Relaxed structures: amorphous Ge20Sb5S48Te27

A learned potential made each cell by melting and quenching, and DFT then relaxed it at 0 K.

A cell of the glass, with its volume free (Ge20S48Sb4Te27), relaxed in r2SCAN+rVV10:
99
Lattice="14.2864 0 0 0 14.2864 0 0 0 14.2864" pbc="T T T"
S 3.275 11.413 0.056
S 5.057 2.667 0.244
S 11.24 13.683 0.255
Ge 12.936 12.217 0.517
Te 12.35 9.695 0.624
S 6.618 10.701 0.921
Sb 9.114 5.515 1.267
Te 13.131 2.381 1.375
S 2.251 0.398 1.547
S 4.018 6.079 1.502
Ge 4.659 11.297 1.79
S 7.591 7.469 1.904
Te 0.883 6.424 2.001
Te 12.427 6.3 2.224
S 13.854 12.751 2.495
S 3.613 9.453 2.647
Te 10.778 10.196 2.803
Te 11.272 1.652 3.237
S 6.941 4.19 3.24
S 4.802 12.934 3.326
Te 0.526 3.772 3.381
Ge 6.993 6.321 3.664
Te 3.406 3.546 3.867
Ge 12.775 11.375 3.934
S 8.518 13.1 3.879
S 6.805 9.986 4.241
Ge 6.589 12.196 4.536
Ge 4.723 9.284 4.565
Te 14.285 1.249 4.787
S 8.404 0.618 4.9
Te 11.354 4.374 4.919
S 14.281 10.035 4.909
Sb 1.934 11.597 4.851
S 5.029 6.981 5.005
S 8.39 6.791 5.357
S 11.951 12.914 5.352
Te 2.729 1.311 5.497
Te 5.769 3.592 5.54
Te 12.329 7.102 5.476
Te 0.607 6.282 6.001
S 9.525 10.285 6.039
S 3.509 10.186 6.193
Ge 6.651 7.061 6.689
S 6.388 12.611 6.713
Te 9.61 3.368 6.801
S 1.221 13.056 6.78
Ge 10.876 11.817 6.942
Ge 7.996 14.197 7.037
Te 3.247 3.716 7.332
S 6.483 9.022 7.732
S 0.021 2.754 7.879
Ge 8.694 9.373 7.903
S 9.886 13.465 8.062
S 9.668 7.376 8.185
S 6.557 5.459 8.252
Te 1.262 7.917 8.273
S 12.3 10.682 8.264
S 7.279 1.382 8.445
Sb 12.689 1.056 8.64
Te 3.7 6.595 8.564
Te 4.449 0.361 8.731
S 10.795 2.656 8.772
Te 2.288 12.82 8.945
S 12.413 5.438 9.373
S 3.579 2.498 9.459
Ge 8.18 6.386 9.542
S 8.789 10.655 9.7
Ge 13.817 3.732 9.819
Ge 11.001 10.535 10.088
Ge 14.11 6.635 10.165
S 9.149 4.751 10.677
S 13.079 1.947 10.941
S 1.105 4.937 10.867
Te 4.542 9.277 10.881
S 11.029 8.538 11.045
Te 5.566 11.862 11.115
S 11.862 12.242 11.247
S 7.379 7.545 11.27
Te 1.886 9.803 11.268
Te 7.145 0.558 11.648
S 9.538 0.673 11.828
Te 13.181 8.172 12.08
S 4.481 5.712 12.398
Ge 8.488 5.964 12.437
S 2.999 0.302 12.521
Ge 10.27 12.999 12.643
S 8.969 11.247 12.994
S 0.146 12.76 13.206
Ge 6.872 12.016 13.386
S 9.937 7.028 13.733
Te 1.57 8.207 13.704
Sb 4.389 7.718 13.834
S 7.595 4.543 13.873
S 1.869 3.585 13.969
S 6.79 14.157 13.984
Ge 2.101 13.287 14.11
Ge 3.069 1.739 14.219
Te 12.094 4.515 14.239
Ge 3.895 4.55 14.19

A cell of the glass, with its volume free (Ge20S48Sb6Te27), relaxed in r2SCAN+rVV10:
101
Lattice="14.5219 0 0 0 14.5219 0 0 0 14.5219" pbc="T T T"
S 5.895 6.265 0.001
Ge 11.916 3.241 0.143
Te 4.369 11.919 0.179
Te 7.985 0.654 0.378
Te 2.491 3.408 0.794
Ge 14.129 8.393 0.761
Te 3.836 0.026 0.913
S 1.25 6.861 0.94
S 11.372 11.147 0.85
S 12.787 1.381 1.012
Ge 0.339 4.812 1.083
S 10.164 4.183 1.198
S 12.197 7.479 1.403
Te 8.692 8.01 1.388
Te 6.882 11.88 1.414
Ge 10.9 9.224 1.936
S 0.104 10.288 1.855
Te 1.41 13.743 1.976
S 9.673 13.394 2.814
Te 6.987 9.545 2.863
Ge 11.389 11.968 2.932
Ge 13.567 2.167 2.982
S 13.679 4.418 2.975
S 2.962 8.847 3.645
S 13.249 13.037 3.553
Te 1.29 1.187 3.829
Ge 0.792 9.419 3.763
S 11.116 10.045 4.025
Te 5.069 0.494 4.114
S 3.156 5.201 4.1
S 14.483 7.373 4.197
S 6.871 4.73 4.492
S 12.044 1.849 4.598
Ge 2.111 7.088 4.777
S 3.962 12.889 4.84
S 8.616 1.337 4.893
Ge 9.145 13.695 4.964
Ge 4.982 5.616 5.3
Ge 12.529 14.287 5.303
S 10.173 5.044 5.423
S 0.587 10.756 5.502
S 7.367 12.446 5.532
S 5.423 7.806 5.596
S 10.849 13.143 6.247
S 5.291 1.514 6.282
Ge 8.154 5.033 6.331
Te 8.284 10.39 6.424
Ge 7.49 1.493 6.802
Sb 2.674 9.942 6.758
S 2.152 7.458 6.943
S 11.097 8.198 6.931
S 14.009 14.112 6.929
Te 3.069 13.278 6.987
S 13.449 5.377 7.053
Ge 11.295 6.007 7.108
S 4.733 5.035 7.443
S 11.122 2.178 7.496
S 7.965 6.799 7.727
Ge 5.739 7.016 7.681
S 7.832 3.436 7.864
Sb 14.025 8.959 7.923
Te 5.281 12.053 8.328
S 8.171 0.058 8.355
Sb 13.168 1.281 8.617
S 1.476 10.179 8.872
S 12.504 10.632 8.978
Te 8.903 11.119 9.018
S 10.876 5.363 9.225
S 4.984 8.368 9.243
Ge 13.144 5.512 9.283
Sb 9.854 1.605 9.476
Te 2.634 2.21 9.462
Sb 10.843 8.906 9.46
Te 5.255 1.202 9.687
S 2.433 5.735 9.817
S 13.579 7.574 10.036
S 11.624 14.485 10.048
Te 1.263 14.438 10.217
S 14.162 3.99 10.468
Ge 4.12 6.82 10.665
Te 4.377 11.708 10.82
S 5.803 5.347 11.042
Ge 1.09 5.412 11.765
Te 5.259 14.201 11.893
Te 10.765 10.628 12.12
S 6.908 8.666 12.276
Te 8.313 11.73 12.257
S 3.277 7.954 12.396
Te 2.607 3.132 12.487
S 9.121 5.86 12.541
Te 0.896 10.699 12.546
Te 13.637 12.84 12.535
Ge 6.987 6.456 12.572
S 10.815 2.718 12.772
Te 0.78 0.619 12.874
Te 9.579 14.139 12.916
S 13.856 8.965 13.134
Te 6.84 2.79 13.627
Ge 9.162 3.942 13.714
S 13.422 4.7 13.903
Sb 5.101 8.541 13.941

A cell of the glass, with its volume free (Ge20S48Sb4Te27), relaxed in r2SCAN+rVV10:
99
Lattice="14.4235 0 0 0 14.4235 0 0 0 14.4235" pbc="T T T"
S 1.475 9.596 0.146
Sb 13.508 2.743 0.227
Ge 1.762 5.068 0.276
S 14.243 6.201 0.58
Te 3.72 8.765 0.66
Te 13.426 14.343 0.82
S 7.014 1.202 1.264
Ge 5.055 4.93 1.643
S 6.185 6.94 1.681
Te 11.414 11.045 1.815
Te 9.526 13.007 1.779
S 3.629 1.453 1.899
S 5.55 12.263 1.856
S 2.889 5.181 2.204
S 14.346 3.391 2.421
S 9.183 5.521 2.528
Ge 4.229 10.528 2.453
S 10.687 2.359 2.621
Ge 5.572 1.764 2.87
Te 0.483 0.081 3.138
S 2.312 11.319 3.246
S 5.899 3.893 3.406
Ge 7.619 6.832 3.443
S 8.624 8.836 3.608
Ge 12.638 2.763 3.68
Te 0.736 7.646 3.723
Ge 9.985 4.031 3.943
S 5.218 9.304 4.035
Te 13.265 11.566 4.045
Te 12.884 8.858 4.577
S 7.524 12.117 4.627
S 5.914 0.627 4.739
S 13.252 0.865 4.701
S 11.982 4.573 4.808
S 6.501 6.373 5.316
Ge 2.433 10.932 5.45
S 8.587 3.292 5.497
Ge 5.992 10.762 5.534
Ge 8.849 8.981 5.844
Te 2.561 8.165 5.85
S 2.53 0.649 6.033
S 10.143 14.192 6.02
S 0.616 11.839 6.169
Ge 4.57 1.536 6.262
S 10.367 10.562 6.3
Ge 8.984 12.332 6.332
S 4.263 11.902 6.375
Ge 8.001 5.206 6.537
S 4.45 3.735 6.553
S 0.69 3.631 6.667
Te 10.033 6.834 6.699
S 7.025 9.491 7.05
S 13.386 6.541 7.316
Ge 1.424 1.749 7.66
Ge 0.862 7.59 7.842
Sb 8.891 0.663 7.988
S 11.671 3.405 7.999
Ge 13.661 4.46 8.139
S 5.573 0.92 8.159
S 4.087 9.019 8.154
Te 13.985 0.053 8.293
S 7.996 12.786 8.274
S 7.387 4.666 8.534
S 0.283 9.556 8.703
Sb 4.993 3.22 8.912
S 1.984 6.223 9.191
Ge 12.303 1.687 9.296
S 2.572 2.268 9.463
S 10.626 0.341 9.823
Ge 3.578 7.736 9.773
S 11.357 8.645 9.834
Te 10.652 6.338 10.082
Te 2.353 12.584 10.129
Te 7.143 7.455 10.332
S 9.856 9.919 10.348
Te 14.335 4.403 10.677
S 5.042 6.342 10.748
Ge 0.797 9.556 10.864
S 0.358 11.721 11.197
S 12.821 2.597 11.297
Te 7.025 1.269 11.459
S 2.882 9.087 11.46
Te 9.266 2.86 11.649
Te 2.375 0.297 11.898
S 13.816 8.242 12.03
Te 6.51 9.512 12.104
Te 8.439 13.151 12.089
Te 10.308 10.706 12.625
Te 10.985 5.899 12.81
S 2.56 6.378 13.077
Te 8.452 4.93 13.306
Ge 0.818 7.685 13.64
S 1.403 3.045 13.814
Te 10.178 14.342 13.871
S 5.224 4.101 14.033
Te 8.396 9.203 14.017
Te 4.931 12.567 13.984
Sb 5.007 1.482 14.236
Te 2.205 13.207 14.199

A cell of the glass, with its volume free (Ge20S48Sb6Te27), relaxed in r2SCAN+rVV10:
101
Lattice="14.6379 0 0 0 14.6379 0 0 0 14.6379" pbc="T T T"
S 4.391 6.254 0.025
S 2.577 3.127 0.226
Ge 4.588 4.067 0.313
Te 7.861 12.887 0.409
Ge 9.587 3.952 0.543
S 8.176 5.679 0.455
S 14.23 6.626 0.931
Ge 6.685 2.283 1.203
S 12.9 14.469 1.29
S 11.546 4.47 1.478
S 5.915 0.237 1.639
Sb 0.614 0.536 1.604
S 13.721 10.879 1.844
S 8.809 2.315 1.853
S 4.586 11.558 1.989
S 5.43 3.737 2.35
Ge 12.644 12.695 2.598
S 10.427 12.499 2.69
Te 0.135 3.077 2.802
S 7.797 9.942 2.898
S 5.354 7.409 3.159
S 1.959 9.003 3.318
Ge 3.203 10.83 3.625
Ge 6.158 11.308 3.574
S 9.054 6.662 3.706
Ge 0.213 10.379 3.75
Ge 7.331 8.052 3.99
Sb 6.309 0.558 4.105
S 1.514 12.184 4.183
Te 3.58 14.614 4.248
S 2.799 5.164 4.263
Te 10.99 2.298 4.44
S 7.383 13.01 4.367
Ge 11.434 9.414 4.608
S 13.036 13.198 4.721
Ge 4.626 6.235 4.916
Ge 10.788 12.829 4.919
Te 13.663 2.428 5.197
S 4.783 10.669 5.209
S 6.249 4.754 5.36
S 13.691 9.671 5.443
Ge 9.333 7.025 5.918
Te 9.855 0.385 6.007
S 10.293 11.021 6.012
S 7.504 8.308 6.196
Sb 1.609 4.635 6.374
S 11.269 7.871 6.408
S 4.177 7.746 6.456
Te 2.411 0.742 6.641
S 0.716 6.89 6.817
S 9.271 5.217 7.262
Ge 7.082 4.801 7.442
Te 1.212 11.142 7.607
Te 6.448 2.315 7.816
S 3.376 4.494 8.08
S 13.137 0.017 8.164
Ge 4.279 6.499 8.261
Te 7.947 13.036 8.333
Sb 12.37 3.747 8.463
Te 3.891 14.565 8.739
Te 11.942 12.633 8.806
S 6.348 6.201 9.04
S 12.475 6.092 9.121
Te 0.188 6.583 9.141
Te 3.436 11.793 9.065
Te 7.427 10.595 9.457
Te 13.947 10.79 9.545
S 3.232 8.013 9.568
S 14.398 2.988 9.705
Te 10.089 9.877 9.947
S 10.583 3.176 10.048
Ge 13.761 0.89 10.124
Te 8.853 0.058 10.32
Te 6.8 1.9 10.478
S 0.842 14.375 10.955
Te 4.63 8.171 11.499
S 9.402 6.108 11.58
S 12.232 0.642 11.707
S 4.073 4.23 11.66
Te 10.777 11.883 11.661
Ge 10.737 4.348 11.92
S 1.242 6.16 12.416
Te 2.304 2.664 12.468
Sb 1.758 10.272 12.501
S 12.803 4.892 12.625
Ge 3.465 6.145 12.623
Te 6.272 12.468 12.738
S 14.086 9.33 12.824
Te 4.034 14.013 12.913
Sb 14.011 13.969 12.917
S 9.818 2.835 13.281
Te 7.63 9.015 13.337
Ge 9.221 6.993 13.615
S 6.122 2.898 13.788
Ge 0.59 7.727 13.892
S 0.157 1.45 13.986
Te 9.567 10.807 14.206
Te 2.087 12.529 14.265
S 11.158 7.758 14.41
S 2.328 8.934 14.533
Ge 12.366 5.881 14.586

A cell of the glass, with its volume free (Ge20S48Sb4Te27), relaxed in r2SCAN+rVV10:
99
Lattice="14.6115 0 0 0 14.6115 0 0 0 14.6115" pbc="T T T"
S 6.681 3.672 0.117
S 11.815 7.737 0.131
S 12.776 11.276 0.143
S 2.683 9.18 0.349
S 9.073 10.496 0.338
Sb 5.141 9.361 0.668
Ge 8.178 2.111 0.816
S 0.471 2.831 1.212
Ge 10.823 11.617 1.172
S 10.52 13.801 1.528
Ge 2.029 1.307 1.574
S 5.436 7.106 1.602
S 4.522 13.06 1.912
S 3.968 2.287 2.021
S 9.772 2.862 2.213
S 7.158 0.77 2.279
Ge 1.71 9.739 2.251
S 0.977 11.844 2.349
Ge 9.078 9.549 2.391
S 14.412 8.604 2.488
S 9.144 7.35 2.574
Ge 2.669 13.044 3.142
S 10.86 10.66 3.192
S 1.408 5.435 3.277
S 1.565 0.347 3.526
S 7.159 9.976 3.451
Sb 6.846 7.494 3.573
Ge 8.235 2.129 3.702
Ge 1.065 7.527 3.973
S 2.829 8.893 4.011
S 7.301 4.125 4.228
Te 5.025 3.882 4.958
S 3.547 12.158 4.991
Ge 0.399 4.974 5.198
S 13.02 3.972 5.433
Te 14.413 11.003 5.637
Te 10.039 13.825 5.594
S 8.495 1.083 5.668
S 0.132 7.071 5.943
S 13.75 0.474 6.184
S 1.624 3.392 6.191
Te 10.139 8.945 6.317
Te 5.871 10.015 6.42
Ge 14.219 2.563 6.701
Te 1.891 12.592 6.701
Te 3.713 0.645 6.896
Ge 11.758 0.331 7.26
Te 3.952 6.841 7.295
Te 5.655 2.652 7.434
S 10.767 2.301 7.629
S 11.133 10.787 7.598
Te 7.907 8.537 7.795
Te 7.414 12.771 7.788
Te 13.374 9.986 7.956
Te 11.486 5.835 8.105
Te 4.284 9.371 8.548
Te 7.22 5.37 8.842
S 14.108 2.812 8.939
S 12.08 13.529 8.943
Ge 11.981 3.472 9.107
Te 2.534 1.375 9.31
Te 5.149 12.687 9.394
Te 3.27 5.351 9.465
Te 8.543 14.457 9.723
S 1.39 13.909 9.782
Te 9.539 6.469 9.933
Te 0.692 6.159 10.064
Te 6.153 1.207 10.195
Sb 13.705 14.528 10.564
Te 7.164 3.633 11.046
S 11.201 2.933 11.195
S 12.379 6.374 11.733
S 11.437 9.799 11.655
S 14.06 12.339 11.659
Te 6.55 12.263 11.779
S 0.241 2.907 12.146
Sb 1.752 7.205 12.43
S 10.343 12.945 12.524
Te 5.693 6.383 12.558
Ge 12.18 11.678 12.629
Ge 12.733 2.738 12.828
Ge 12.712 8.334 12.764
S 5.348 8.765 12.84
S 0.174 9.088 12.822
Te 4.063 11.672 12.843
S 3.386 3.516 13.172
Te 8.183 7.376 13.244
S 9.058 1.363 13.509
S 5.488 0.54 13.71
S 9.287 5.25 13.709
Ge 11.403 5.822 13.683
S 12.779 0.695 13.78
Ge 1.281 3.784 13.959
Ge 10.693 14.555 14.052
S 0.744 5.902 14.288
Ge 3.946 13.703 14.435
S 1.908 14.586 14.399
Ge 4.795 2.463 14.603
S 12.256 3.985 14.608

A cell of the glass, with its volume free (Ge20S48Sb6Te27), relaxed in r2SCAN+rVV10:
101
Lattice="14.5955 0 0 0 14.5955 0 0 0 14.5955" pbc="T T T"
S 0.432 2.005 0.414
S 10.721 2.876 0.597
Te 6.738 10.876 1.026
S 1.581 4.994 1.345
Ge 10.703 0.808 1.432
Ge 13.878 7.801 1.571
S 12.246 9.347 1.636
S 7.424 3.721 1.931
S 7.463 7.368 1.934
Te 10.478 6.402 2.009
Sb 5.178 8.312 2.107
S 1.304 8.572 2.135
S 3.524 11.506 2.096
S 14.479 12.169 2.085
Ge 9.632 3.962 2.218
S 8.89 0.345 2.618
S 12.59 0.638 2.645
Te 13.053 5.709 2.861
S 4.525 5.886 2.912
S 2.106 0.145 2.952
Ge 6.688 5.563 2.997
Ge 13.055 10.802 3.1
Ge 1.815 12.543 3.165
S 11.146 11.931 3.47
Te 7.971 10.669 4.043
S 10.371 3.375 4.254
Ge 11.986 13.817 4.26
Ge 9.38 1.4 4.524
Sb 1.095 1.676 4.623
Te 5.559 9.524 4.678
Te 9.668 8.667 5.035
S 13.692 9.782 4.976
S 7.434 5.458 5.084
S 2.179 11.652 5.177
S 7.304 1.397 5.274
S 4.223 3.333 5.301
S 13.814 13.603 5.553
S 10.633 0.083 5.806
Te 2.997 7.343 5.772
Ge 0.08 11.557 5.912
Ge 5.654 4.771 6.233
S 2.12 0.664 6.574
Te 12.223 5.824 6.932
Ge 3.693 2.149 7.168
S 4.706 6.542 7.24
Te 13.847 2.003 7.304
Ge 7.085 1.812 7.449
S 8.513 12.207 7.367
Te 8.468 8.235 7.458
Te 11.431 3.32 7.575
S 5.242 0.62 7.737
Te 0.545 4.54 7.731
Te 1.016 7.659 7.782
S 11.658 10.233 7.869
S 6.837 3.963 7.968
S 0.402 11.361 8.089
Ge 9.472 10.449 8.366
Te 5.384 9.94 8.487
S 8.671 1.088 8.836
Te 2.782 3.528 9.132
Ge 12.991 11.501 9.152
Sb 6.99 12.233 9.291
Te 12.322 14.018 9.333
Te 12 7.275 9.798
Te 2.485 7.683 10.11
Te 3.333 10.256 10.366
S 8.771 10.904 10.457
S 3.998 13.65 10.597
Ge 7.732 1.58 10.848
S 5.671 2.417 10.761
Te 7.212 8.33 10.782
Te 9.558 4.886 10.856
Te 6.245 5.697 10.866
S 10.673 13.551 11.035
Te 12.421 4.95 11.138
S 13.579 10.63 11.1
S 1.323 1.164 11.553
Sb 1.77 13.344 11.613
Te 11.617 9.332 11.866
S 9.045 2.857 12.108
S 7.341 14.337 12.064
Sb 4.997 0.567 12.28
S 12.392 1.859 12.459
S 1.287 4.64 12.502
Ge 11.729 14.348 12.81
Te 9.005 7.717 12.959
Ge 14.376 1.045 13.156
S 13.708 13.503 13.413
Te 6.366 5.521 13.626
S 1.522 10.429 13.599
S 5.164 11.047 13.582
S 3.44 7.362 13.763
S 4.591 3.931 13.962
S 14.23 7.471 13.967
S 2.501 13.659 13.989
Ge 2.767 5.21 14.059
Te 8.974 10.28 14.102
S 10.256 13.927 14.424
Sb 14.306 4.334 14.453
Ge 1.614 8.396 14.486
Ge 3.222 11.619 14.483
